Relaxed structures from a DFT study of these cases:
- an O vacancy with added N near the interface of HfO2 on Si(001)
- an O vacancy near the interface of HfO2 on Si(001)

They can include metastable forms and reference structures, such as a clean host or a free molecule. Learned potentials proposed many of the starting structures, and made any amorphous part.

A periodic cell (H4Hf39NO89Si104, charge +1), relaxed in r2SCAN:
237
Lattice="10.8885 0 0 0 10.8885 0 -0.3885 -0.5417 31.6355" pbc="T T T"
O 1.325 9.378 0.145
O 1.2 4.177 0.235
Si 7.647 8.386 0.387
Si 0.149 10.499 0.412
Si 5.356 10.705 0.412
Si 2.389 3.079 0.541
Si 10.862 5.2 0.633
Si 7.438 3.192 0.715
Si 5.82 4.985 0.723
Si 2.381 8.237 0.668
Si 1.223 1.333 1.676
Si 9.319 9.494 1.693
Si 6.528 1.347 1.812
Si 9.302 4.037 1.905
Si 3.962 4.12 1.909
Si 1.128 6.765 1.943
Si 6.691 6.809 1.885
Si 3.922 9.511 1.861
Si 8.006 0.004 3.091
Si 10.721 2.626 3.135
Si 2.554 0.038 3.156
Si 2.579 5.465 3.245
Si 5.283 8.146 3.209
Si 10.627 8.17 3.185
Si 5.213 2.675 3.253
Si 8.055 5.491 3.272
Si 9.346 1.329 4.519
Si 1.189 4.043 4.51
Si 6.621 4.089 4.535
Si 1.156 9.547 4.491
Si 6.662 9.542 4.507
Si 3.874 1.342 4.606
Si 3.908 6.827 4.589
Si 9.381 6.828 4.634
Si 5.292 -0.011 5.894
Si 10.699 -0.008 5.89
Si 2.528 2.727 5.929
Si 7.997 2.726 5.867
Si 5.267 5.444 5.915
Si 10.76 5.43 5.904
Si 2.523 8.196 5.88
Si 7.989 8.199 5.921
Si 6.641 1.376 7.25
Si 9.356 4.086 7.227
Si 3.906 9.527 7.234
Si 1.158 1.362 7.254
Si 3.903 4.094 7.285
Si 1.212 6.812 7.268
Si 6.627 6.826 7.252
Si 9.356 9.542 7.285
Si 2.544 -0.001 8.573
Si 8.001 0.037 8.63
Si 5.28 2.727 8.624
Si 10.696 2.736 8.598
Si 8.012 5.468 8.574
Si 5.258 8.176 8.603
Si 10.731 8.174 8.619
Si 2.558 5.464 8.654
Si 3.876 1.349 9.943
Si 6.675 4.115 9.943
Si 9.374 1.395 9.996
Si 1.151 4.087 9.971
Si 3.938 6.828 10.003
Si 9.366 6.809 9.959
Si 1.213 9.545 9.97
Si 6.606 9.563 9.95
Si -0.122 0.043 11.336
Si 5.233 0.023 11.323
Si 2.487 2.68 11.29
Si 8.042 2.799 11.337
Si 5.316 5.439 11.32
Si 2.575 8.208 11.345
Si 7.995 8.201 11.258
Si 10.704 5.456 11.354
Si 6.584 1.473 12.589
Si 3.877 4.028 12.56
Si 6.682 6.851 12.643
Si 9.352 9.572 12.598
Si 1.217 6.819 12.663
Si 1.188 1.383 12.799
Si 9.384 4.12 12.798
Si 3.891 9.577 12.755
Si 7.967 0.114 13.841
Si 2.623 5.4 13.947
Si -0.171 8.207 13.94
Si 5.207 2.758 14.012
Si 5.275 8.142 14.003
Si 8.007 5.543 14.105
Si 2.582 0.062 14.206
Si -0.097 2.795 14.219
Si 6.171 4.546 15.231
Si 6.698 9.584 15.162
Si 9.16 1.468 15.333
Si 4.193 6.49 15.305
Si 9.543 6.807 15.414
Si 1.215 9.424 15.403
Si 4.032 1.39 15.615
Si 1.472 4.108 15.563
Si 8.157 8.35 16.445
Si 10.36 -0.212 16.523
Si 2.247 7.518 16.526
Si 0.46 5.887 16.701
Si 5.581 -0.039 16.785
N 6.593 3.806 16.776
Si 7.596 2.377 17.004
Si 3.224 3.138 17.057
O 9.219 9.541 17.186
O 6.683 1.049 17.398
O 7.077 7.665 17.412
H 2.5 7.983 17.91
O 10.663 0.487 17.995
Si 5.432 4.279 17.968
O 5.036 9.862 18.026
H 8.452 2.693 18.16
O 0.07 5.476 18.232
O 2.608 2.446 18.471
O 5.702 5.766 18.634
Hf 5.974 7.94 19.052
Hf 9.292 10.233 19.249
O 5.764 3.389 19.337
Hf 1.069 1.432 19.447
O 7.689 9.077 19.473
O 1.724 10.327 19.523
O 3.883 7.817 19.634
Hf 3.694 9.942 19.736
O 10.632 2.859 19.813
O 8.137 0.871 19.886
Hf 10.133 4.873 19.922
O 8.624 6.206 19.874
O 4.563 0.964 20.079
O 10.147 8.751 20.257
Hf 3.949 3.055 20.392
Hf 6.868 5.066 20.527
O 8.464 3.773 20.576
O 2.511 4.462 20.564
O 5.427 9.47 20.722
O 10.534 0.4 20.753
O 6.567 7.124 20.812
Hf 6.406 0.4 20.876
O 2.16 1.911 21.106
O 4.856 4.931 21.17
Hf 3.303 6.526 21.173
Hf 8.458 7.883 21.204
Hf 9.178 2.015 21.349
O 0.336 5.276 21.521
Hf 0.861 9.577 21.48
O 1.527 7.622 21.603
O 2.937 10.033 21.656
O 7.578 9.875 21.937
O 7.212 1.871 22.081
Hf 1.581 3.783 22.334
O 4.221 2.717 22.362
O 9.133 6.338 22.435
O 4.39 7.511 22.411
O 6.937 4.929 22.546
O -0.276 2.806 22.578
O 5.267 0.251 22.736
Hf 3.228 0.789 22.815
O 10.126 8.713 22.785
Hf 5.653 8.938 22.877
O 3.024 5.322 22.974
Hf 0.154 6.752 23.023
O 1.038 -0.294 23.273
Hf 5.062 4.468 23.32
O 7.441 7.957 23.307
O 9.164 0.753 23.366
O 2.014 2.215 23.669
Hf 8.607 9.735 23.797
Hf 0.182 1.43 24.098
Hf 6.772 1.443 24.065
O 0.837 5.006 24.055
Hf 7.861 6.001 24.066
O 1.632 7.685 24.37
O 3.267 -0.301 24.544
O 6.19 3.257 24.451
O 5.74 5.986 24.553
O 6.722 10.318 24.566
O 4.94 8.566 24.806
O 9.938 6.651 24.857
Hf 2.626 5.938 24.977
O 3.713 4.18 25.139
O 8.57 4.419 25.214
Hf 1.646 9.52 25.339
O 5.075 1.349 25.521
O 0.258 2.82 25.543
O 8.015 1.479 25.736
O 8.96 9.591 25.733
O 0.69 0.351 25.801
Hf 10.519 4.759 25.79
O 7.654 7.038 25.885
Hf 4.788 10.28 25.933
Hf 5.673 7.229 26.167
Hf 4.343 2.929 26.513
O 3.65 6.801 26.504
O 1.412 5.61 26.551
Hf 9.423 7.728 26.625
Hf 7.752 3.262 26.782
O 0.381 8.63 26.793
O 3.065 9.461 26.824
O 5.898 4.171 26.912
O 6.226 9.179 27.074
Hf 8.003 -0.152 27.3
O 9.735 3.334 27.337
Hf 0.448 1.793 27.38
O 2.468 2.676 27.387
O 9.887 5.942 27.515
O 4.481 0.348 27.926
O 9.8 0.468 27.887
O 7.044 1.673 27.954
Hf 2.306 6.651 28.144
O 6.117 6.718 28.15
O 8.889 8.872 28.237
O 1.419 0.2 28.553
O 7.81 4.287 28.722
O 3.643 5.271 28.701
Hf -0.078 9.706 28.741
O 4.72 2.937 28.79
Hf 3.127 9.921 28.848
Hf 5.847 4.867 28.895
Hf 10.024 4.576 29.026
O 1.651 8.459 29.045
O 0.478 2.95 29.103
O 6.944 -0.438 29.191
Hf 2.447 3.62 29.195
O 1.157 5.353 29.181
O 4.394 8.444 29.247
Hf 6.381 8.479 29.215
Hf 5.641 1.159 29.292
O 7.518 7.357 30.5
O 10.184 10.266 30.533
O 4.413 -0.049 30.623
O 2.757 2.401 30.74
O 5.358 4.879 30.801
H 7.236 2.32 30.859
O 9.739 5.115 30.905
H 2.645 7.017 31.148
O 6.09 9.018 31.551

A periodic cell (H4Hf39NO89Si104, charge +1), relaxed in HSE06:
237
Lattice="10.8885 0 0 0 10.8885 0 -0.3885 -0.5417 31.6355" pbc="T T T"
O 1.282 9.312 0.179
O 1.162 4.111 0.295
Si 7.608 8.356 0.401
Si 0.139 10.464 0.427
Si 5.332 10.684 0.427
Si 2.378 3.045 0.565
Si 5.801 4.944 0.742
Si 10.845 5.157 0.666
Si 2.351 8.193 0.71
Si 7.407 3.15 0.77
Si 1.211 1.286 1.706
Si 9.293 9.454 1.704
Si 6.497 1.3 1.857
Si 9.275 3.997 1.937
Si 3.944 4.077 1.945
Si 6.66 6.768 1.91
Si 3.895 9.476 1.886
Si 1.105 6.714 1.987
Si 7.974 10.831 3.122
Si 2.522 -0.017 3.195
Si 10.689 2.569 3.159
Si 5.241 8.091 3.239
Si 10.586 8.118 3.21
Si 5.179 2.62 3.294
Si 2.547 5.406 3.285
Si 8.015 5.437 3.304
Si 9.316 1.264 4.548
Si 1.152 3.979 4.541
Si 1.12 9.483 4.527
Si 6.626 9.477 4.537
Si 3.84 1.281 4.647
Si 6.592 4.023 4.58
Si 3.87 6.765 4.633
Si 9.343 6.77 4.666
Si 5.252 -0.085 5.93
Si 10.656 -0.081 5.928
Si 7.963 2.642 5.911
Si 10.715 5.359 5.934
Si 2.474 8.124 5.928
Si 2.482 2.657 5.963
Si 5.222 5.368 5.957
Si 7.943 8.128 5.954
Si 1.118 1.289 7.289
Si 6.604 1.282 7.298
Si 3.858 4.005 7.328
Si 9.324 4.006 7.267
Si 1.159 6.728 7.314
Si 6.578 6.753 7.287
Si 3.866 9.454 7.277
Si 9.309 9.462 7.324
Si 2.499 -0.075 8.612
Si 10.669 2.657 8.646
Si 7.944 5.37 8.595
Si 7.948 -0.074 8.69
Si 5.224 2.617 8.668
Si 2.515 5.379 8.695
Si 5.209 8.093 8.652
Si 10.661 8.078 8.666
Si 3.845 1.228 10.019
Si 9.321 1.314 10.017
Si 1.144 3.99 10.032
Si 6.592 4.031 9.969
Si 3.887 6.742 10.05
Si 9.274 6.698 9.993
Si 6.556 9.441 10.038
Si 1.165 9.459 9.985
Si 10.712 -0.054 11.335
Si 7.95 2.701 11.333
Si 5.172 -0.127 11.431
Si 2.515 2.603 11.377
Si 5.244 5.345 11.379
Si 10.637 5.356 11.353
Si 7.882 8.013 11.363
Si 2.523 8.133 11.374
Si 6.514 1.395 12.633
Si 1.127 6.754 12.636
Si 9.29 9.441 12.557
Si 3.889 3.961 12.72
Si 1.184 1.253 12.781
Si 9.297 4.017 12.759
Si 6.557 6.655 12.827
Si 3.853 9.37 12.898
Si 7.87 -0.065 13.772
Si 2.422 5.299 13.936
Si 10.657 8.143 13.932
Si 10.677 2.641 14.075
Si 2.57 -0.02 14.246
Si 5.273 2.704 14.179
Si 7.965 5.335 14.203
Si 5.116 7.835 14.29
Si 9.21 1.206 15.184
Si 6.543 9.516 15.155
Si 1.109 4.052 15.422
Si 9.388 6.8 15.367
Si 1.144 9.374 15.404
Si 3.938 1.419 15.653
Si 6.66 3.98 15.679
Si 3.587 6.282 15.682
Si 8.114 8.421 16.421
Si 10.385 -0.276 16.481
Si 0.209 5.854 16.641
Si 7.768 2.2 16.712
Si 1.885 7.536 16.664
Si 5.539 0.013 16.764
Si 2.905 3.324 16.779
N 3.858 4.876 16.829
O 9.217 9.543 17.175
O 6.733 1.027 17.29
O 7.085 7.797 17.461
Si 5.412 4.725 17.624
O -0.211 0.518 17.914
H 8.518 2.72 17.881
O 5.045 9.938 18.041
H 2.105 7.909 18.08
O -0.106 5.389 18.163
O 2.512 2.721 18.311
O 5.885 5.938 18.644
O 5.309 3.505 18.705
Hf 6.004 8.097 19.083
Hf 9.308 10.339 19.206
Hf 1.069 1.557 19.344
O 7.704 9.219 19.513
O 1.765 10.481 19.458
O 3.895 7.931 19.6
Hf 3.707 10.064 19.722
O 10.597 2.931 19.793
O 8.155 0.972 19.858
Hf 10.116 4.948 19.933
O 8.683 6.36 19.895
O 4.609 1.076 20.058
Hf 3.938 3.188 20.2
O 10.18 8.873 20.221
O 8.419 3.875 20.496
O 2.544 4.621 20.508
Hf 6.922 5.277 20.52
O 10.556 0.502 20.699
O 5.424 9.572 20.734
Hf 6.443 0.471 20.874
O 6.617 7.28 20.866
O 2.171 2.053 20.972
O 4.942 4.939 21.03
Hf 3.284 6.631 21.125
Hf 8.531 8.007 21.226
Hf 9.2 2.112 21.304
O 0.378 5.35 21.509
Hf 0.857 9.685 21.455
O 1.542 7.723 21.568
O 2.918 10.167 21.624
O 7.596 9.952 21.958
O 7.256 1.948 22.059
O 4.183 2.842 22.256
Hf 1.646 3.858 22.278
O 9.163 6.404 22.435
O 4.421 7.565 22.364
O -0.247 2.877 22.536
O 6.954 5.048 22.522
O 5.313 0.355 22.722
O 10.12 8.774 22.738
Hf 3.299 0.911 22.755
O 3.066 5.407 22.919
Hf 5.695 8.978 22.857
Hf 0.184 6.813 23.014
Hf 5.085 4.529 23.238
O 0.997 -0.262 23.28
O 7.488 8.03 23.333
O 9.167 0.836 23.39
O 2.029 2.269 23.593
Hf 8.623 9.806 23.818
O 0.887 5.074 24.037
Hf 0.203 1.506 24.066
Hf 6.824 1.508 24.055
Hf 7.889 6.055 24.078
O 1.657 7.746 24.342
O 6.164 3.301 24.353
O 3.304 -0.206 24.491
O 5.776 6.033 24.542
O 6.734 10.381 24.543
O 4.968 8.617 24.777
Hf 2.662 6 24.948
O 9.971 6.695 24.85
O 3.738 4.244 25.095
O 8.596 4.463 25.235
Hf 1.674 9.603 25.288
O 5.122 1.414 25.544
O 0.291 2.88 25.522
O 8.951 9.636 25.747
O 0.729 0.432 25.774
O 8.009 1.527 25.77
Hf 10.559 4.816 25.781
O 7.691 7.083 25.892
Hf 4.818 10.335 25.898
Hf 5.707 7.279 26.151
Hf 4.369 3.002 26.48
O 1.46 5.672 26.536
O 3.686 6.851 26.486
Hf 9.466 7.776 26.62
O 0.392 8.726 26.741
Hf 7.819 3.292 26.839
O 3.09 9.532 26.773
O 5.955 4.169 26.918
O 6.23 9.202 27.064
Hf 8.041 -0.124 27.34
O 9.808 3.394 27.341
Hf 0.495 1.837 27.361
O 2.51 2.713 27.374
O 9.945 5.993 27.518
O 4.536 0.349 27.926
O 9.847 0.512 27.884
O 7.13 1.698 28.035
Hf 2.378 6.675 28.137
O 6.134 6.727 28.137
O 8.945 8.916 28.236
O 1.461 0.235 28.541
O 7.857 4.321 28.733
O 3.702 5.271 28.67
Hf -0.039 9.746 28.732
O 4.753 2.94 28.786
Hf 3.151 9.95 28.802
Hf 5.883 4.874 28.908
Hf 10.104 4.619 29.034
O 1.67 8.484 28.999
O 0.537 2.984 29.096
O 6.953 -0.454 29.196
Hf 2.504 3.628 29.2
O 1.23 5.373 29.183
O 4.365 8.419 29.205
Hf 6.349 8.477 29.214
Hf 5.676 1.164 29.299
O 7.463 7.339 30.508
O 10.23 10.266 30.542
O 4.432 -0.062 30.624
O 2.757 2.42 30.767
O 5.363 4.822 30.813
H 7.215 2.271 30.916
O 9.779 5.095 30.92
H 2.616 6.981 31.187
O 6.056 8.99 31.571

A periodic cell (H4Hf39NO89Si104, charge -1), relaxed in HSE06:
237
Lattice="10.8885 0 0 0 10.8885 0 -0.3885 -0.5417 31.6355" pbc="T T T"
O 6.572 9.636 0.069
O 1.401 9.379 0.177
O 1.222 4.157 0.327
Si 7.68 8.417 0.419
Si 0.206 10.48 0.403
Si 5.494 10.803 0.547
Si 2.428 3.073 0.573
Si 5.882 4.968 0.744
Si 0.011 5.203 0.667
Si 2.462 8.258 0.719
Si 7.51 3.193 0.806
Si 1.26 1.32 1.703
Si 9.388 9.482 1.726
Si 4.022 4.1 1.943
Si 6.731 6.809 1.909
Si 3.993 9.55 1.906
Si 6.638 1.379 1.978
Si 9.352 4.057 1.977
Si 1.191 6.769 1.973
Si 2.588 0.032 3.202
Si 8.099 -0.016 3.176
Si 10.768 2.616 3.178
Si 5.322 8.142 3.248
Si 10.681 8.158 3.227
Si 5.259 2.687 3.342
Si 2.632 5.452 3.277
Si 8.082 5.497 3.325
Si 1.237 4.029 4.548
Si 1.2 9.534 4.546
Si 9.416 1.317 4.593
Si 6.666 4.092 4.615
Si 3.951 6.817 4.638
Si 6.712 9.521 4.554
Si 3.906 1.331 4.659
Si 9.421 6.821 4.68
Si 5.326 -0.036 5.936
Si 8.039 2.698 5.933
Si 10.793 5.405 5.943
Si 2.555 8.174 5.939
Si 10.75 -0.03 5.962
Si 2.559 2.709 5.98
Si 5.301 5.436 5.983
Si 8.025 8.178 5.974
Si 1.203 1.343 7.319
Si 6.67 1.337 7.307
Si 3.933 4.066 7.336
Si 9.403 4.06 7.286
Si 1.233 6.78 7.322
Si 6.667 6.809 7.316
Si 3.944 9.507 7.29
Si 9.385 9.514 7.341
Si 2.585 -0.019 8.637
Si 8.043 5.432 8.629
Si 8.014 -0.02 8.693
Si 5.302 2.689 8.675
Si 10.738 2.708 8.666
Si 2.581 5.424 8.704
Si 5.281 8.144 8.664
Si 10.737 8.13 8.678
Si 3.913 1.324 10.025
Si 9.384 1.358 10.026
Si 6.683 4.088 9.985
Si 9.378 6.758 10.039
Si 1.238 9.505 9.996
Si 6.622 9.498 10.038
Si 1.201 4.05 10.052
Si 3.957 6.782 10.051
Si -0.111 -0.007 11.341
Si 5.243 -0.036 11.4
Si 2.562 2.676 11.404
Si 8.036 2.754 11.352
Si 5.322 5.396 11.384
Si 10.739 5.41 11.422
Si 7.958 8.085 11.369
Si 2.578 8.152 11.373
Si 6.592 1.441 12.631
Si 9.367 9.495 12.582
Si 3.951 4.035 12.732
Si 1.261 6.771 12.736
Si 1.209 1.32 12.797
Si 9.377 4.058 12.804
Si 6.634 6.725 12.815
Si 3.893 9.476 12.801
Si 7.994 0.044 13.793
Si 10.695 8.147 13.954
Si 5.279 2.698 14.142
Si 2.66 5.412 14.105
Si 2.554 -0.035 14.195
Si -0.108 2.726 14.168
Si 7.992 5.355 14.212
Si 5.214 8.059 14.153
Si 6.677 9.592 15.125
Si 9.25 1.314 15.283
Si 9.468 6.761 15.396
Si 1.123 9.412 15.427
Si 1.341 4.074 15.516
Si 3.955 1.316 15.558
Si 6.573 4.036 15.63
Si 3.945 6.681 15.672
Si 8.107 8.347 16.403
Si 10.314 10.586 16.549
Si 1.986 7.596 16.635
Si 5.544 -0.014 16.722
Si 0.338 5.848 16.687
Si 7.679 2.285 16.751
Si 2.94 2.968 16.933
Si 5.109 5.131 17.211
O 9.163 9.478 17.179
O 6.647 1.091 17.29
O 6.957 7.698 17.299
N 4.035 3.945 17.801
H 8.388 2.805 17.944
O 4.987 9.908 17.943
O 10.542 0.404 18.016
H 2.151 8.025 18.041
O 2.222 2.195 18.188
O -0.046 5.406 18.191
O 5.817 5.801 18.549
Hf 5.971 8 19.018
Hf 9.186 10.23 19.297
Hf 0.951 1.367 19.446
O 7.706 8.964 19.402
O 1.644 10.269 19.53
O 3.898 7.912 19.559
Hf 3.663 10.021 19.684
O 10.537 2.827 19.772
O 8.575 6.162 19.849
O 8.04 0.894 19.882
O 4.279 1.106 19.899
Hf 10.098 4.85 19.938
Hf 3.912 3.244 19.979
O 5.957 3.032 20.062
O 10.102 8.744 20.269
Hf 6.814 4.991 20.433
O 2.443 4.568 20.465
O 8.48 3.786 20.62
O 5.469 9.778 20.605
Hf 6.194 0.993 20.744
O 10.44 0.361 20.777
O 6.511 7.161 20.765
O 2.039 1.967 21.038
O 4.783 5.09 20.991
Hf 3.314 6.621 21.104
Hf 8.394 7.847 21.173
Hf 9.189 2.021 21.349
Hf 0.827 9.56 21.446
O 0.318 5.255 21.527
O 1.484 7.635 21.561
O 2.912 10.107 21.613
O 7.63 9.843 21.879
O 7.307 1.962 22.171
O 3.978 2.922 22.196
Hf 1.672 3.783 22.24
O 4.381 7.692 22.293
O 9.101 6.316 22.421
O -0.24 2.801 22.541
O 6.852 4.945 22.479
O 5.244 0.517 22.614
Hf 3.211 0.925 22.668
Hf 5.696 9.1 22.695
O 10.121 8.689 22.801
O 3.015 5.447 22.908
Hf 0.126 6.734 22.979
Hf 4.971 4.502 23.17
O 0.985 -0.322 23.284
O 7.39 7.948 23.271
O 9.177 0.766 23.414
O 2.011 2.223 23.655
Hf 8.597 9.74 23.701
O 0.843 5.027 24.045
Hf 7.784 5.994 24.01
Hf 0.183 1.46 24.062
Hf 6.776 1.494 24.068
O 1.599 7.704 24.327
O 3.286 -0.248 24.436
O 5.948 3.235 24.369
O 6.634 10.358 24.395
O 5.682 5.973 24.505
O 4.957 8.567 24.721
O 9.901 6.632 24.831
Hf 2.591 5.97 24.915
O 3.625 4.215 25.062
O 8.514 4.398 25.205
Hf 1.631 9.583 25.177
O 0.206 2.835 25.521
O 5.121 1.334 25.59
Hf 10.48 4.78 25.744
O 8.809 9.588 25.695
O 0.727 0.399 25.782
O 7.954 1.501 25.772
Hf 4.788 10.264 25.816
O 7.614 6.998 25.864
Hf 5.638 7.239 26.082
Hf 4.35 2.983 26.384
O 1.382 5.608 26.516
O 3.622 6.795 26.484
Hf 9.385 7.753 26.547
O 0.309 8.718 26.688
O 3.056 9.446 26.699
Hf 7.77 3.281 26.851
O 5.905 4.167 26.895
O 6.191 9.184 27.027
Hf 7.989 -0.13 27.293
Hf 0.459 1.81 27.336
O 2.481 2.674 27.335
O 9.753 3.369 27.349
O 9.89 5.975 27.504
O 4.467 0.31 27.929
O 9.811 0.467 27.852
O 7.116 1.71 28.041
Hf 2.262 6.588 28.077
O 6.032 6.737 28.135
O 8.883 8.874 28.205
O 1.416 0.183 28.527
Hf 3.077 9.875 28.646
O 7.799 4.339 28.727
O 3.633 5.263 28.702
Hf -0.101 9.694 28.664
O 4.701 2.938 28.761
Hf 5.811 4.872 28.878
O 1.63 8.397 28.922
Hf 10.056 4.598 29.014
O 6.942 -0.448 29.144
O 0.501 2.938 29.084
Hf 2.476 3.577 29.161
O 1.165 5.312 29.178
Hf 6.375 8.489 29.166
Hf 5.615 1.147 29.264
O 4.427 8.609 29.374
O 7.483 7.405 30.522
O 10.242 10.2 30.52
O 4.665 0.186 30.834
O 2.752 2.417 30.758
O 5.403 4.819 30.814
O 9.79 5.082 30.926
H 7.355 2.279 30.983
H 2.72 7.03 31.203

A periodic cell (H4Hf39NO89Si104, net moment 1 μB), relaxed in HSE06:
237
Lattice="10.8885 0 0 0 10.8885 0 -0.3885 -0.5417 31.6355" pbc="T T T"
O 6.521 9.599 0.02
O 1.361 9.36 0.185
O 1.196 4.139 0.325
Si 7.655 8.404 0.407
Si 0.183 10.48 0.401
Si 5.413 10.752 0.477
Si 2.417 3.074 0.561
Si 5.853 4.972 0.739
Si -0.008 5.192 0.665
Si 2.422 8.234 0.712
Si 7.471 3.188 0.782
Si 1.246 1.315 1.691
Si 9.353 9.483 1.71
Si 6.572 1.355 1.904
Si 3.996 4.105 1.939
Si 6.709 6.803 1.906
Si 3.955 9.524 1.895
Si 9.321 4.042 1.956
Si 1.159 6.754 1.977
Si 8.047 -0.017 3.137
Si 2.563 0.022 3.188
Si 10.743 2.606 3.158
Si 5.296 8.131 3.239
Si 10.647 8.155 3.212
Si 5.232 2.67 3.311
Si 2.604 5.445 3.277
Si 8.06 5.483 3.311
Si 1.208 4.019 4.535
Si 1.172 9.526 4.529
Si 6.683 9.518 4.536
Si 3.884 1.321 4.64
Si 9.377 1.309 4.561
Si 6.641 4.075 4.59
Si 3.925 6.81 4.63
Si 9.396 6.812 4.665
Si 5.302 -0.041 5.922
Si 10.716 -0.036 5.937
Si 8.016 2.691 5.915
Si 10.77 5.399 5.93
Si 2.529 8.169 5.926
Si 2.535 2.699 5.962
Si 5.278 5.423 5.964
Si 7.999 8.172 5.955
Si 1.175 1.334 7.295
Si 6.648 1.331 7.289
Si 3.909 4.056 7.317
Si 9.379 4.054 7.268
Si 1.21 6.773 7.306
Si 6.643 6.8 7.295
Si 3.92 9.502 7.273
Si 9.36 9.507 7.321
Si 2.559 -0.024 8.621
Si 10.718 2.702 8.649
Si 8.022 5.428 8.614
Si 5.26 8.138 8.646
Si 7.992 -0.026 8.678
Si 5.281 2.684 8.659
Si 2.56 5.418 8.688
Si 10.715 8.125 8.663
Si 3.891 1.319 10.005
Si 9.365 1.352 10.007
Si 1.181 4.044 10.034
Si 6.661 4.083 9.966
Si 3.937 6.777 10.029
Si 9.358 6.754 10.022
Si 1.214 9.5 9.979
Si 6.603 9.492 10.021
Si -0.133 -0.011 11.331
Si 8.019 2.752 11.338
Si 5.223 -0.042 11.388
Si 2.544 2.67 11.393
Si 5.305 5.396 11.369
Si 10.72 5.406 11.412
Si 2.56 8.146 11.358
Si 7.941 8.084 11.363
Si 6.58 1.432 12.61
Si 9.356 9.487 12.575
Si 3.939 4.031 12.708
Si 1.246 6.766 12.718
Si 1.191 1.313 12.78
Si 9.358 4.054 12.791
Si 6.619 6.722 12.801
Si 3.874 9.469 12.783
Si 7.984 0.043 13.805
Si 10.688 8.143 13.959
Si 5.276 2.702 14.132
Si 2.653 5.408 14.099
Si 2.534 -0.045 14.186
Si -0.126 2.718 14.158
Si 7.971 5.354 14.21
Si 5.194 8.053 14.151
Si 6.65 9.593 15.111
Si 9.241 1.316 15.291
Si 9.452 6.756 15.386
Si 1.111 9.409 15.433
Si 3.951 1.314 15.513
Si 1.322 4.073 15.484
Si 6.559 4.035 15.625
Si 3.93 6.673 15.669
Si 8.087 8.35 16.424
Si 1.981 7.596 16.644
Si 10.302 10.585 16.566
Si 5.534 -0.008 16.735
Si 0.329 5.845 16.7
Si 7.672 2.295 16.761
Si 2.925 2.959 16.937
Si 5.092 5.119 17.233
O 9.144 9.476 17.174
O 6.634 1.1 17.276
O 6.932 7.693 17.294
N 4.016 3.925 17.797
O 4.975 9.915 17.935
O 10.53 0.388 18.032
H 8.371 2.817 17.958
H 2.157 8.019 18.049
O 2.159 2.133 18.103
O -0.046 5.391 18.193
O 5.803 5.79 18.557
Hf 5.973 7.992 19.048
Hf 9.189 10.23 19.328
O 7.716 8.95 19.396
Hf 0.957 1.368 19.46
O 1.653 10.271 19.542
O 3.908 7.918 19.566
Hf 3.673 10.031 19.701
O 10.543 2.826 19.778
O 8.049 0.902 19.892
O 4.303 1.112 19.894
O 8.584 6.15 19.853
Hf 10.109 4.846 19.962
O 5.985 3.034 20.076
Hf 3.945 3.25 20.063
O 10.112 8.743 20.288
O 2.469 4.587 20.478
Hf 6.839 4.981 20.465
O 5.49 9.774 20.602
O 8.503 3.785 20.663
O 10.453 0.362 20.79
Hf 6.209 0.983 20.766
O 6.524 7.147 20.774
O 2.074 1.996 21.024
O 4.806 5.087 21.022
Hf 3.329 6.63 21.127
Hf 8.405 7.847 21.188
Hf 9.203 2.014 21.383
O 0.337 5.264 21.538
Hf 0.844 9.566 21.466
O 1.507 7.642 21.573
O 2.932 10.108 21.62
O 7.661 9.846 21.871
O 7.315 1.953 22.198
O 4.01 2.917 22.217
Hf 1.684 3.801 22.259
O 4.405 7.702 22.308
O 9.125 6.327 22.427
O -0.217 2.811 22.548
O 6.877 4.936 22.506
O 5.248 0.5 22.625
Hf 3.215 0.91 22.704
Hf 5.717 9.112 22.72
O 10.158 8.705 22.823
O 3.034 5.459 22.921
Hf 0.149 6.748 22.995
Hf 4.989 4.517 23.201
O 1.034 -0.286 23.281
O 7.416 7.956 23.268
O 9.215 0.772 23.409
O 2.031 2.245 23.662
Hf 8.621 9.752 23.712
Hf 7.819 6.001 24.027
Hf 0.207 1.474 24.079
Hf 6.785 1.496 24.101
O 0.867 5.041 24.058
O 1.622 7.726 24.337
O 5.933 3.235 24.411
O 6.676 10.361 24.389
O 3.307 -0.241 24.464
O 5.718 5.985 24.518
O 4.983 8.587 24.738
O 9.928 6.643 24.84
Hf 2.611 5.997 24.935
O 3.648 4.245 25.068
O 8.543 4.407 25.222
Hf 1.658 9.592 25.222
O 0.243 2.852 25.536
O 5.149 1.322 25.607
O 8.848 9.603 25.703
O 0.744 0.408 25.791
O 7.984 1.511 25.777
Hf 10.514 4.796 25.762
O 7.649 7.022 25.861
Hf 4.789 10.265 25.864
Hf 5.674 7.252 26.092
Hf 4.397 3.002 26.367
O 1.412 5.647 26.538
O 3.655 6.827 26.486
Hf 9.414 7.766 26.563
O 0.341 8.724 26.713
O 3.064 9.483 26.753
Hf 7.811 3.286 26.873
O 5.945 4.172 26.907
O 6.226 9.192 27.039
Hf 8.022 -0.132 27.313
O 2.528 2.689 27.333
Hf 0.498 1.823 27.352
O 9.792 3.384 27.363
O 9.912 5.988 27.514
O 4.507 0.309 27.94
O 9.84 0.487 27.859
O 7.134 1.702 28.046
Hf 2.321 6.634 28.102
O 6.096 6.73 28.123
O 8.911 8.893 28.212
O 1.446 0.207 28.548
O 7.831 4.331 28.744
O 3.68 5.278 28.685
Hf -0.062 9.714 28.675
Hf 3.123 9.91 28.742
O 4.741 2.942 28.78
Hf 5.852 4.878 28.888
Hf 10.108 4.619 29.023
O 1.657 8.437 28.964
O 0.55 2.966 29.085
O 6.956 -0.451 29.174
Hf 2.525 3.6 29.154
O 1.213 5.344 29.187
Hf 6.384 8.481 29.168
Hf 5.644 1.152 29.272
O 4.419 8.509 29.305
O 7.488 7.385 30.517
O 10.239 10.222 30.52
O 4.527 0.052 30.722
O 2.772 2.439 30.763
O 5.388 4.842 30.816
O 9.794 5.101 30.925
H 7.311 2.293 30.95
H 2.683 7.011 31.197
